Relaxed surfaces of HfN (Fm-3m)

Miller indices refer to the conventional cell with roughly a = 4.5 Å. A slab's termination, or an adsorbate's site, needn't be the most stable one. Unless it was free, the lattice is the bulk crystal's, which may come from another functional.

A (100) slab with Cl added as an adsorbate (ClHf16N16), relaxed in r2SCAN with the first 16 atoms held:
33
Lattice="6.3998 0 0 0 6.3998 0 0 0 21.788" pbc="T T F"
N 1.6 1.6 6.217
N 4.8 1.6 6.217
N 1.6 4.8 6.217
N 4.8 4.8 6.217
Hf 0 0 6.35
Hf 3.2 0 6.35
Hf 0 3.2 6.35
Hf 3.2 3.2 6.35
N 0 0 8.442
N 3.2 0 8.442
N 0 3.2 8.442
N 3.2 3.2 8.442
Hf 1.6 1.6 8.569
Hf 4.8 1.6 8.569
Hf 1.6 4.8 8.569
Hf 4.8 4.8 8.569
Hf 0.016 0.016 10.696
Hf 3.183 0.016 10.696
Hf 0.016 3.183 10.696
Hf 3.183 3.183 10.696
N 1.6 1.6 10.896
N 4.8 1.6 10.856
N 1.6 4.8 10.856
N 4.8 4.8 10.866
Hf 4.8 1.6 12.929
Hf 1.6 4.8 12.929
Hf 4.8 4.8 12.919
N 3.21 3.21 13.008
N 6.389 3.21 13.008
N 3.21 6.389 13.008
N 6.389 6.389 13.008
Hf 1.6 1.6 13.159
Cl 1.601 1.601 15.588

A (100) slab with Cl added as an adsorbate (ClHf16N16), relaxed in r2SCAN with the first 16 atoms held:
33
Lattice="6.3998 0 0 0 6.3998 0 0 0 21.788" pbc="T T F"
N 1.6 1.6 6.217
N 4.8 1.6 6.217
N 1.6 4.8 6.217
N 4.8 4.8 6.217
Hf 0 0 6.35
Hf 3.2 0 6.35
Hf 0 3.2 6.35
Hf 3.2 3.2 6.35
N 0 0 8.442
N 3.2 0 8.442
N 0 3.2 8.442
N 3.2 3.2 8.442
Hf 1.6 1.6 8.569
Hf 4.8 1.6 8.569
Hf 1.6 4.8 8.569
Hf 4.8 4.8 8.569
Hf 0.013 0 10.691
Hf 3.186 0 10.691
Hf 0.03 3.2 10.715
Hf 3.17 3.2 10.715
N 4.8 1.611 10.848
N 4.8 4.789 10.848
N 1.6 1.596 10.912
N 1.6 4.803 10.912
N 3.264 0 12.913
N 6.335 0 12.913
Hf 4.8 1.6 12.917
Hf 4.8 4.799 12.917
Hf 1.6 1.567 13.067
N 0.006 3.2 13.083
N 3.194 3.2 13.083
Hf 1.6 4.833 13.067
Cl 1.6 0 15.332
